Relaxed surfaces of Cu3As (I-43d)

Miller indices refer to the conventional cell with roughly a = 9.6 Å. A slab's termination, or an adsorbate's site, needn't be the most stable one. Unless it was free, the lattice is the bulk crystal's, which may come from another functional.

A (110) slab (32 As and 96 Cu atoms), relaxed in RPBE with the first 64 atoms held:
128
Lattice="8.4826 0 0 -2.8275 15.995 0 0 0 27.4968" pbc="T T F"
Cu 2.716 6.336 10.533
Cu 5.543 14.334 10.533
Cu 0.87 3.99 10.639
Cu 3.698 11.987 10.639
Cu 6.525 0.198 10.967
Cu 6.957 7.114 10.982
Cu 0.87 8.196 10.967
Cu 1.302 15.112 10.982
Cu 0.466 1.134 11.416
Cu 3.293 9.131 11.416
As 2.639 2.265 11.556
Cu 6.957 4.544 11.568
As 5.467 10.263 11.556
Cu 1.302 12.542 11.568
As 0.564 5.998 12.017
As 4.806 5.998 12.017
As -0.849 13.996 12.017
As 3.392 13.996 12.017
As 6.881 2.265 12.478
Cu 2.716 4.544 12.466
As 1.226 10.263 12.478
Cu 5.543 12.542 12.466
Cu 4.707 1.134 12.618
Cu -0.948 9.131 12.618
Cu 2.284 0.198 13.067
Cu 2.716 7.114 13.052
Cu 5.111 8.196 13.067
Cu 5.543 15.112 13.052
Cu 5.111 3.99 13.395
Cu -0.544 11.987 13.395
Cu 6.957 6.336 13.501
Cu 1.302 14.334 13.501
Cu 0.19 1.551 13.996
Cu 3.017 9.548 13.996
Cu 3.017 2.509 14.102
Cu 5.845 10.507 14.102
Cu 7.535 3.911 14.43
Cu 0.87 5.809 14.445
Cu 1.879 11.908 14.43
Cu 3.698 13.806 14.445
Cu 5.845 1.938 14.879
Cu 0.19 9.936 14.879
As 4.053 0.266 15.019
Cu 3.293 4.952 15.031
As 6.881 8.264 15.019
Cu 6.121 12.95 15.031
As 1.226 3.467 15.48
As 2.639 7.465 15.48
As 4.053 11.464 15.48
As 5.467 15.463 15.48
Cu 1.879 0.954 15.929
As 5.467 4.265 15.941
Cu 4.707 8.951 15.929
As -0.188 12.262 15.941
Cu 7.259 5.937 16.081
Cu 1.604 13.934 16.081
Cu 7.939 1.81 16.515
Cu 0.466 7.91 16.53
Cu 2.284 9.808 16.515
Cu 3.293 15.907 16.53
Cu 4.431 6.508 16.858
Cu -1.224 14.505 16.858
Cu 1.604 5.55 16.964
Cu 4.431 13.547 16.964
Cu -0.257 13.508 7.306
Cu 5.405 5.584 7.508
As 1.127 4.255 7.833
As 1.353 15.175 7.842
As 4.005 12.181 7.917
Cu 3.489 1.515 8.107
As 5.384 3.249 8.1
Cu 2.978 5.873 8.084
As 6.964 7.287 8.087
Cu 5.817 13.862 8.076
As -0.241 11.281 8.199
Cu 5.879 0.851 8.407
Cu 0.226 8.945 8.412
As 2.542 8.249 8.619
As 8.148 0.214 8.788
Cu 1.749 12.69 8.789
Cu -0.835 15.62 8.761
Cu 7.431 4.79 8.916
Cu 1.148 2.092 8.967
Cu 0.672 6.507 8.98
Cu 3.441 14.412 9.033
Cu 4.136 10.012 9.054
Cu 3.039 3.69 9.245
Cu 4.765 7.441 9.237
Cu 6.004 11.697 9.266
Cu 6.53 9.165 9.64
Cu 1.736 10.447 9.828
Cu -0.543 13.327 9.776
Cu 7.231 2.526 9.891
Cu 5.054 4.946 9.907
Cu 4.729 2.144 10.334
Cu -0.577 10.927 10.762
Cu 4.088 2.186 16.74
Cu -1.558 10.173 16.758
Cu 1.864 2.954 17.681
Cu 6.491 7.862 17.677
Cu 4.694 10.95 17.682
Cu 0.836 15.868 17.674
Cu 6.171 2.939 17.868
Cu 0.524 10.944 17.868
Cu 3.966 4.218 18.314
Cu -1.684 12.207 18.335
Cu -0.212 4.065 18.499
Cu 6.13 5.477 18.465
Cu 2.13 7.535 18.516
Cu 2.618 12.064 18.523
Cu 0.474 13.48 18.466
Cu 4.957 15.538 18.52
Cu 1.483 0.599 18.64
Cu 4.312 8.596 18.642
As 2.692 14.424 18.845
As -0.137 6.425 18.864
Cu 5.598 0.823 19.073
Cu -0.053 8.822 19.061
As 3.508 1.956 19.327
As 6.336 9.946 19.335
As 7.753 1.861 19.438
Cu 1.954 5.143 19.42
As 2.106 9.854 19.432
Cu 4.783 13.144 19.422
As 4.125 6.315 19.584
As -1.53 14.315 19.585
Cu 1.377 2.772 20.112
Cu 4.21 10.772 20.115

A (110) slab with O added as an adsorbate (32 As, 96 Cu and 1 O atoms), relaxed in RPBE with the first 96 atoms held:
129
Lattice="8.4826 0 0 -2.8275 15.995 0 0 0 27.4968" pbc="T T F"
Cu -0.257 13.508 6.056
Cu 5.405 5.584 6.258
As 1.127 4.255 6.583
As 1.353 15.175 6.592
As 4.005 12.181 6.667
Cu 2.978 5.873 6.834
As 6.964 7.287 6.837
Cu 5.817 13.862 6.826
Cu 3.489 1.515 6.857
As 5.384 3.249 6.85
As -0.241 11.281 6.949
Cu 5.879 0.851 7.157
Cu 0.226 8.945 7.162
As 2.542 8.249 7.369
As 8.148 0.214 7.538
Cu 1.749 12.69 7.539
Cu -0.835 15.62 7.511
Cu 1.148 2.092 7.717
Cu 7.431 4.79 7.666
Cu 0.672 6.507 7.73
Cu 4.136 10.012 7.804
Cu 3.441 14.412 7.783
Cu 3.039 3.69 7.995
Cu 4.765 7.441 7.987
Cu 6.004 11.697 8.016
Cu 6.53 9.165 8.39
Cu -0.543 13.327 8.526
Cu 7.231 2.526 8.641
Cu 1.736 10.447 8.578
Cu 5.054 4.946 8.657
Cu 4.729 2.144 9.084
Cu 2.716 6.336 9.283
Cu 5.543 14.334 9.283
Cu 0.87 3.99 9.389
Cu 3.698 11.987 9.389
Cu -0.577 10.927 9.512
Cu 6.525 0.198 9.717
Cu 6.957 7.114 9.732
Cu 0.87 8.196 9.717
Cu 1.302 15.112 9.732
Cu 0.466 1.134 10.166
Cu 3.293 9.131 10.166
As 2.639 2.265 10.306
Cu 6.957 4.544 10.318
As 5.467 10.263 10.306
Cu 1.302 12.542 10.318
As 0.564 5.998 10.767
As 4.806 5.998 10.767
As -0.849 13.996 10.767
As 3.392 13.996 10.767
As 6.881 2.265 11.228
Cu 2.716 4.544 11.216
As 1.226 10.263 11.228
Cu 5.543 12.542 11.216
Cu 4.707 1.134 11.368
Cu -0.948 9.131 11.368
Cu 2.284 0.198 11.817
Cu 2.716 7.114 11.802
Cu 5.111 8.196 11.817
Cu 5.543 15.112 11.802
Cu 5.111 3.99 12.145
Cu -0.544 11.987 12.145
Cu 6.957 6.336 12.251
Cu 1.302 14.334 12.251
Cu 0.19 1.551 12.746
Cu 3.017 9.548 12.746
Cu 3.017 2.509 12.852
Cu 5.845 10.507 12.852
Cu 7.535 3.911 13.18
Cu 0.87 5.809 13.195
Cu 1.879 11.908 13.18
Cu 3.698 13.806 13.195
Cu 5.845 1.938 13.629
Cu 0.19 9.936 13.629
As 4.053 0.266 13.769
Cu 3.293 4.952 13.781
As 6.881 8.264 13.769
Cu 6.121 12.95 13.781
As 1.226 3.467 14.23
As 2.639 7.465 14.23
As 4.053 11.464 14.23
As 5.467 15.463 14.23
Cu 1.879 0.954 14.679
As 5.467 4.265 14.691
Cu 4.707 8.951 14.679
As -0.188 12.262 14.691
Cu 7.259 5.937 14.831
Cu 1.604 13.934 14.831
Cu 7.939 1.81 15.265
Cu 0.466 7.91 15.28
Cu 2.284 9.808 15.265
Cu 3.293 15.907 15.28
Cu 4.431 6.508 15.608
Cu -1.224 14.505 15.608
Cu 1.604 5.55 15.714
Cu 4.431 13.547 15.714
Cu 4.098 2.159 15.503
Cu -1.619 10.208 15.463
Cu 1.894 2.985 16.426
Cu 6.478 7.896 16.431
Cu 4.656 10.917 16.478
Cu 0.794 15.864 16.463
Cu 6.175 2.938 16.612
Cu 0.44 10.904 16.617
Cu 3.995 4.234 17.039
Cu -1.79 12.3 17.009
Cu 2.579 12.055 17.073
Cu -0.201 4.049 17.226
Cu 6.159 5.488 17.197
Cu 2.182 7.508 17.216
Cu 0.465 13.43 17.182
Cu 4.957 15.517 17.269
Cu 1.442 0.67 17.351
Cu 4.342 8.653 17.533
As 2.682 14.424 17.473
As -0.117 6.392 17.652
Cu 5.581 0.818 17.807
Cu -0.047 8.769 17.786
As 6.376 10.003 18.029
As 3.502 1.992 18.095
As 2.096 9.82 18.073
As 7.73 1.852 18.192
Cu 1.985 5.136 18.165
As 4.163 6.33 18.326
As -1.474 14.385 18.268
Cu 4.785 13.27 18.45
Cu 1.354 2.781 18.864
Cu 3.974 10.843 19.028
O 4.463 12.302 19.967

A (110) slab with O added as an adsorbate (32 As, 96 Cu and 1 O atoms), relaxed in RPBE with the first 96 atoms held:
129
Lattice="8.4826 0 0 -2.8275 15.995 0 0 0 27.4968" pbc="T T F"
Cu -0.257 13.508 6.056
Cu 5.405 5.584 6.258
As 1.127 4.255 6.583
As 1.353 15.175 6.592
As 4.005 12.181 6.667
Cu 2.978 5.873 6.834
As 6.964 7.287 6.837
Cu 5.817 13.862 6.826
Cu 3.489 1.515 6.857
As 5.384 3.249 6.85
As -0.241 11.281 6.949
Cu 5.879 0.851 7.157
Cu 0.226 8.945 7.162
As 2.542 8.249 7.369
As 8.148 0.214 7.538
Cu 1.749 12.69 7.539
Cu -0.835 15.62 7.511
Cu 1.148 2.092 7.717
Cu 7.431 4.79 7.666
Cu 0.672 6.507 7.73
Cu 4.136 10.012 7.804
Cu 3.441 14.412 7.783
Cu 3.039 3.69 7.995
Cu 4.765 7.441 7.987
Cu 6.004 11.697 8.016
Cu 6.53 9.165 8.39
Cu -0.543 13.327 8.526
Cu 7.231 2.526 8.641
Cu 1.736 10.447 8.578
Cu 5.054 4.946 8.657
Cu 4.729 2.144 9.084
Cu 2.716 6.336 9.283
Cu 5.543 14.334 9.283
Cu 0.87 3.99 9.389
Cu 3.698 11.987 9.389
Cu -0.577 10.927 9.512
Cu 6.525 0.198 9.717
Cu 6.957 7.114 9.732
Cu 0.87 8.196 9.717
Cu 1.302 15.112 9.732
Cu 0.466 1.134 10.166
Cu 3.293 9.131 10.166
As 2.639 2.265 10.306
Cu 6.957 4.544 10.318
As 5.467 10.263 10.306
Cu 1.302 12.542 10.318
As 0.564 5.998 10.767
As 4.806 5.998 10.767
As -0.849 13.996 10.767
As 3.392 13.996 10.767
As 6.881 2.265 11.228
Cu 2.716 4.544 11.216
As 1.226 10.263 11.228
Cu 5.543 12.542 11.216
Cu 4.707 1.134 11.368
Cu -0.948 9.131 11.368
Cu 2.284 0.198 11.817
Cu 2.716 7.114 11.802
Cu 5.111 8.196 11.817
Cu 5.543 15.112 11.802
Cu 5.111 3.99 12.145
Cu -0.544 11.987 12.145
Cu 6.957 6.336 12.251
Cu 1.302 14.334 12.251
Cu 0.19 1.551 12.746
Cu 3.017 9.548 12.746
Cu 3.017 2.509 12.852
Cu 5.845 10.507 12.852
Cu 7.535 3.911 13.18
Cu 0.87 5.809 13.195
Cu 1.879 11.908 13.18
Cu 3.698 13.806 13.195
Cu 5.845 1.938 13.629
Cu 0.19 9.936 13.629
As 4.053 0.266 13.769
Cu 3.293 4.952 13.781
As 6.881 8.264 13.769
Cu 6.121 12.95 13.781
As 1.226 3.467 14.23
As 2.639 7.465 14.23
As 4.053 11.464 14.23
As 5.467 15.463 14.23
Cu 1.879 0.954 14.679
As 5.467 4.265 14.691
Cu 4.707 8.951 14.679
As -0.188 12.262 14.691
Cu 7.259 5.937 14.831
Cu 1.604 13.934 14.831
Cu 7.939 1.81 15.265
Cu 0.466 7.91 15.28
Cu 2.284 9.808 15.265
Cu 3.293 15.907 15.28
Cu 4.431 6.508 15.608
Cu -1.224 14.505 15.608
Cu 1.604 5.55 15.714
Cu 4.431 13.547 15.714
Cu 3.972 2.249 15.388
Cu -1.555 10.113 15.52
Cu 4.695 10.92 16.429
Cu 0.89 15.891 16.428
Cu 1.753 2.866 16.523
Cu 6.474 7.814 16.468
Cu -0.338 4.142 16.641
Cu 0.51 10.914 16.612
Cu 6.033 2.875 16.653
Cu 3.862 4.262 16.94
Cu -1.677 12.202 17.011
Cu 6.067 5.444 17.243
Cu 2.615 12.03 17.237
Cu 0.482 13.476 17.193
Cu 1.508 0.534 17.407
Cu 2.048 7.454 17.351
Cu 4.243 8.551 17.355
Cu 4.97 15.428 17.418
As 2.7 14.395 17.624
As -0.217 6.316 17.801
Cu -0.086 8.751 17.777
Cu 5.691 0.77 17.937
As 7.857 1.885 17.994
As 3.624 1.97 17.987
Cu 1.844 5.022 18.148
As 6.316 9.928 18.075
As 2.058 9.817 18.175
Cu 4.796 13.034 18.176
As 4.056 6.273 18.329
As -1.506 14.255 18.368
Cu 4.167 10.687 18.856
Cu 1.715 2.628 19.138
O -0.128 2.585 19.577

A (110) slab with O added as an adsorbate (32 As, 96 Cu and 1 O atoms), relaxed in RPBE with the first 96 atoms held:
129
Lattice="8.4826 0 0 -2.8275 15.995 0 0 0 27.4968" pbc="T T F"
Cu -0.257 13.508 6.056
Cu 5.405 5.584 6.258
As 1.127 4.255 6.583
As 1.353 15.175 6.592
As 4.005 12.181 6.667
Cu 2.978 5.873 6.834
As 6.964 7.287 6.837
Cu 5.817 13.862 6.826
Cu 3.489 1.515 6.857
As 5.384 3.249 6.85
As -0.241 11.281 6.949
Cu 5.879 0.851 7.157
Cu 0.226 8.945 7.162
As 2.542 8.249 7.369
As 8.148 0.214 7.538
Cu 1.749 12.69 7.539
Cu -0.835 15.62 7.511
Cu 1.148 2.092 7.717
Cu 7.431 4.79 7.666
Cu 0.672 6.507 7.73
Cu 4.136 10.012 7.804
Cu 3.441 14.412 7.783
Cu 3.039 3.69 7.995
Cu 4.765 7.441 7.987
Cu 6.004 11.697 8.016
Cu 6.53 9.165 8.39
Cu -0.543 13.327 8.526
Cu 7.231 2.526 8.641
Cu 1.736 10.447 8.578
Cu 5.054 4.946 8.657
Cu 4.729 2.144 9.084
Cu 2.716 6.336 9.283
Cu 5.543 14.334 9.283
Cu 0.87 3.99 9.389
Cu 3.698 11.987 9.389
Cu -0.577 10.927 9.512
Cu 6.525 0.198 9.717
Cu 6.957 7.114 9.732
Cu 0.87 8.196 9.717
Cu 1.302 15.112 9.732
Cu 0.466 1.134 10.166
Cu 3.293 9.131 10.166
As 2.639 2.265 10.306
Cu 6.957 4.544 10.318
As 5.467 10.263 10.306
Cu 1.302 12.542 10.318
As 0.564 5.998 10.767
As 4.806 5.998 10.767
As -0.849 13.996 10.767
As 3.392 13.996 10.767
As 6.881 2.265 11.228
Cu 2.716 4.544 11.216
As 1.226 10.263 11.228
Cu 5.543 12.542 11.216
Cu 4.707 1.134 11.368
Cu -0.948 9.131 11.368
Cu 2.284 0.198 11.817
Cu 2.716 7.114 11.802
Cu 5.111 8.196 11.817
Cu 5.543 15.112 11.802
Cu 5.111 3.99 12.145
Cu -0.544 11.987 12.145
Cu 6.957 6.336 12.251
Cu 1.302 14.334 12.251
Cu 0.19 1.551 12.746
Cu 3.017 9.548 12.746
Cu 3.017 2.509 12.852
Cu 5.845 10.507 12.852
Cu 7.535 3.911 13.18
Cu 0.87 5.809 13.195
Cu 1.879 11.908 13.18
Cu 3.698 13.806 13.195
Cu 5.845 1.938 13.629
Cu 0.19 9.936 13.629
As 4.053 0.266 13.769
Cu 3.293 4.952 13.781
As 6.881 8.264 13.769
Cu 6.121 12.95 13.781
As 1.226 3.467 14.23
As 2.639 7.465 14.23
As 4.053 11.464 14.23
As 5.467 15.463 14.23
Cu 1.879 0.954 14.679
As 5.467 4.265 14.691
Cu 4.707 8.951 14.679
As -0.188 12.262 14.691
Cu 7.259 5.937 14.831
Cu 1.604 13.934 14.831
Cu 7.939 1.81 15.265
Cu 0.466 7.91 15.28
Cu 2.284 9.808 15.265
Cu 3.293 15.907 15.28
Cu 4.431 6.508 15.608
Cu -1.224 14.505 15.608
Cu 1.604 5.55 15.714
Cu 4.431 13.547 15.714
Cu 4.1 2.174 15.54
Cu -1.554 10.132 15.515
Cu 4.71 10.958 16.427
Cu 0.834 15.837 16.416
Cu 1.936 3.006 16.455
Cu 6.454 7.826 16.456
Cu 6.16 2.91 16.618
Cu 0.526 10.904 16.606
Cu 6.059 5.4 17.134
Cu -1.66 12.158 17.095
Cu -0.223 4.029 17.22
Cu 0.488 13.442 17.187
Cu 1.42 0.594 17.311
Cu 4.225 8.581 17.271
Cu 2.618 12.017 17.265
Cu 4.925 15.483 17.3
Cu 2.058 7.508 17.355
Cu 4.055 3.928 17.638
As -0.176 6.399 17.558
As 2.691 14.375 17.656
Cu 5.607 0.79 17.824
Cu -0.103 8.807 17.832
As 6.292 9.908 18.082
As 3.444 1.687 18.205
As 7.762 1.831 18.176
Cu 1.897 5.099 18.175
As 2.058 9.823 18.228
Cu 4.792 13.076 18.164
As -1.521 14.29 18.292
As 4.078 6.268 18.416
Cu 1.385 2.751 18.85
Cu 4.177 10.696 18.863
O 4.529 6.71 19.976

A (110) slab (32 As and 96 Cu atoms), relaxed in RPBE with the first 96 atoms held:
128
Lattice="8.4826 0 0 -2.8275 15.995 0 0 0 27.4968" pbc="T T F"
Cu -0.257 13.508 6.056
Cu 5.405 5.584 6.258
As 1.127 4.255 6.583
As 1.353 15.175 6.592
As 4.005 12.181 6.667
Cu 2.978 5.873 6.834
As 6.964 7.287 6.837
Cu 5.817 13.862 6.826
Cu 3.489 1.515 6.857
As 5.384 3.249 6.85
As -0.241 11.281 6.949
Cu 5.879 0.851 7.157
Cu 0.226 8.945 7.162
As 2.542 8.249 7.369
As 8.148 0.214 7.538
Cu 1.749 12.69 7.539
Cu -0.835 15.62 7.511
Cu 1.148 2.092 7.717
Cu 7.431 4.79 7.666
Cu 0.672 6.507 7.73
Cu 4.136 10.012 7.804
Cu 3.441 14.412 7.783
Cu 3.039 3.69 7.995
Cu 4.765 7.441 7.987
Cu 6.004 11.697 8.016
Cu 6.53 9.165 8.39
Cu -0.543 13.327 8.526
Cu 7.231 2.526 8.641
Cu 1.736 10.447 8.578
Cu 5.054 4.946 8.657
Cu 4.729 2.144 9.084
Cu 2.716 6.336 9.283
Cu 5.543 14.334 9.283
Cu 0.87 3.99 9.389
Cu 3.698 11.987 9.389
Cu -0.577 10.927 9.512
Cu 6.525 0.198 9.717
Cu 6.957 7.114 9.732
Cu 0.87 8.196 9.717
Cu 1.302 15.112 9.732
Cu 0.466 1.134 10.166
Cu 3.293 9.131 10.166
As 2.639 2.265 10.306
Cu 6.957 4.544 10.318
As 5.467 10.263 10.306
Cu 1.302 12.542 10.318
As 0.564 5.998 10.767
As 4.806 5.998 10.767
As -0.849 13.996 10.767
As 3.392 13.996 10.767
As 6.881 2.265 11.228
Cu 2.716 4.544 11.216
As 1.226 10.263 11.228
Cu 5.543 12.542 11.216
Cu 4.707 1.134 11.368
Cu -0.948 9.131 11.368
Cu 2.284 0.198 11.817
Cu 2.716 7.114 11.802
Cu 5.111 8.196 11.817
Cu 5.543 15.112 11.802
Cu 5.111 3.99 12.145
Cu -0.544 11.987 12.145
Cu 6.957 6.336 12.251
Cu 1.302 14.334 12.251
Cu 0.19 1.551 12.746
Cu 3.017 9.548 12.746
Cu 3.017 2.509 12.852
Cu 5.845 10.507 12.852
Cu 7.535 3.911 13.18
Cu 0.87 5.809 13.195
Cu 1.879 11.908 13.18
Cu 3.698 13.806 13.195
Cu 5.845 1.938 13.629
Cu 0.19 9.936 13.629
As 4.053 0.266 13.769
Cu 3.293 4.952 13.781
As 6.881 8.264 13.769
Cu 6.121 12.95 13.781
As 1.226 3.467 14.23
As 2.639 7.465 14.23
As 4.053 11.464 14.23
As 5.467 15.463 14.23
Cu 1.879 0.954 14.679
As 5.467 4.265 14.691
Cu 4.707 8.951 14.679
As -0.188 12.262 14.691
Cu 7.259 5.937 14.831
Cu 1.604 13.934 14.831
Cu 7.939 1.81 15.265
Cu 0.466 7.91 15.28
Cu 2.284 9.808 15.265
Cu 3.293 15.907 15.28
Cu 4.431 6.508 15.608
Cu -1.224 14.505 15.608
Cu 1.604 5.55 15.714
Cu 4.431 13.547 15.714
Cu 4.095 2.167 15.5
Cu -1.557 10.162 15.504
Cu 1.874 2.956 16.428
Cu 6.505 7.852 16.431
Cu 4.706 10.946 16.421
Cu 0.832 15.86 16.441
Cu 6.177 2.943 16.612
Cu 0.528 10.95 16.608
Cu 3.974 4.221 17.044
Cu -1.678 12.211 17.056
Cu -0.204 4.078 17.221
Cu 6.144 5.477 17.211
Cu 2.634 12.071 17.227
Cu 0.486 13.474 17.212
Cu 2.133 7.53 17.259
Cu 4.946 15.534 17.273
Cu 1.471 0.609 17.375
Cu 4.321 8.598 17.38
As 2.691 14.421 17.64
As -0.137 6.425 17.701
Cu 5.59 0.827 17.813
Cu -0.044 8.826 17.794
As 3.503 1.971 18.087
As 6.347 9.953 18.089
As 7.747 1.864 18.177
Cu 1.964 5.141 18.167
As 2.114 9.859 18.162
Cu 4.798 13.133 18.164
As 4.14 6.32 18.314
As -1.515 14.322 18.312
Cu 4.208 10.775 18.847
Cu 1.364 2.778 18.855
